Relaxed crystal structures

BaLaMgRuO6 (F-43m), relaxed in r2SCAN:
{"group": "F-43m", "cell": {"a": 7.953}, "sites": [["Ba", "4a", 0, 0, 0], ["La", "4b", 0.5, 0.5, 0.5], ["Mg", "4c", 0.25, 0.25, 0.25], ["Ru", "4d", 0.75, 0.75, 0.75], ["O", "24g", 0.5059, 0.25, 0.25]]}

BaSrNiMoO6 (F-43m), relaxed in r2SCAN:
{"group": "F-43m", "cell": {"a": 7.958}, "sites": [["Ba", "4a", 0, 0, 0], ["Sr", "4b", 0.5, 0.5, 0.5], ["Ni", "4c", 0.25, 0.25, 0.25], ["Mo", "4d", 0.75, 0.75, 0.75], ["O", "24g", 0.5088, 0.25, 0.25]]}

BaSrTiTcO6 (F-43m), relaxed in r2SCANh:
{"group": "F-43m", "cell": {"a": 7.934}, "sites": [["Ba", "4a", 0, 0, 0], ["Sr", "4b", 0.5, 0.5, 0.5], ["Ti", "4c", 0.25, 0.25, 0.25], ["Tc", "4d", 0.75, 0.75, 0.75], ["O", "24g", 0.4973, 0.25, 0.25]]}

BaSrScOsO6 (F-43m), relaxed in r2SCANh:
{"group": "F-43m", "cell": {"a": 8.068}, "sites": [["Ba", "4a", 0, 0, 0], ["Sr", "4b", 0.5, 0.5, 0.5], ["Sc", "4c", 0.25, 0.25, 0.25], ["Os", "4d", 0.75, 0.75, 0.75], ["O", "24g", 0.5079, 0.25, 0.25]]}

NaBaNbTcO6 (F-43m), relaxed in r2SCAN:
{"group": "F-43m", "cell": {"a": 7.985}, "sites": [["Ba", "4a", 0, 0, 0], ["Na", "4b", 0.5, 0.5, 0.5], ["Nb", "4c", 0.25, 0.25, 0.25], ["Tc", "4d", 0.75, 0.75, 0.75], ["O", "24g", 0.4992, 0.25, 0.25]]}

BaSrPdTeO6 (I-4), relaxed in r2SCAN:
{"group": "I-4", "cell": {"a": 5.47, "c": 9.328}, "sites": [["Te", "2a", 0, 0, 0], ["Pd", "2b", 0, 0, 0.5], ["Ba", "2c", 0, 0.5, 0.25], ["Sr", "2d", 0, 0.5, 0.75], ["O", "4e", 0, 0, 0.2052], ["O", "8g", 0.3081, 0.1798, 0.0094]]}

NaBaTaReO6 (F-43m), relaxed in r2SCAN:
{"group": "F-43m", "cell": {"a": 7.992}, "sites": [["Ba", "4a", 0, 0, 0], ["Na", "4b", 0.5, 0.5, 0.5], ["Ta", "4c", 0.25, 0.25, 0.25], ["Re", "4d", 0.75, 0.75, 0.75], ["O", "24g", 0.4989, 0.25, 0.25]]}

BaSrTaMoO6 (F-43m), relaxed in r2SCAN:
{"group": "F-43m", "cell": {"a": 8.137}, "sites": [["Ba", "4a", 0, 0, 0], ["Sr", "4b", 0.5, 0.5, 0.5], ["Ta", "4c", 0.25, 0.25, 0.25], ["Mo", "4d", 0.75, 0.75, 0.75], ["O", "24g", 0.4943, 0.25, 0.25]]}

BaSrTaMoO6 (P4/nmm), relaxed in r2SCAN:
{"group": "P4/nmm", "origin": 2, "cell": {"a": 5.75, "c": 8.136}, "sites": [["Ba", "2a", 0.75, 0.25, 0], ["Sr", "2b", 0.75, 0.25, 0.5], ["Ta", "2c", 0.25, 0.25, 0.2557], ["Mo", "2c", 0.25, 0.25, 0.7487], ["O", "2c", 0.25, 0.25, 0.0091], ["O", "2c", 0.25, 0.25, 0.4972], ["O", "8j", 0.4945, 0.4945, 0.2578]]}

BaSrTaMoO6 (P63/mmc), relaxed in r2SCAN:
{"group": "P6_3/mmc", "cell": {"a": 5.775, "c": 18.859}, "sites": [["Ba", "2a", 0, 0, 0], ["Ba", "2d", "1/3", "2/3", 0.75], ["Sr", "4f", "1/3", "2/3", 0.1472], ["Ta", "4f", "1/3", "2/3", 0.5623], ["Mo", "4e", 0, 0, 0.1841], ["O", "6g", 0.5, 0, 0], ["O", "6h", 0.1669, 0.3338, 0.25], ["O", "12k", 0.8281, 0.6562, 0.1208]]}
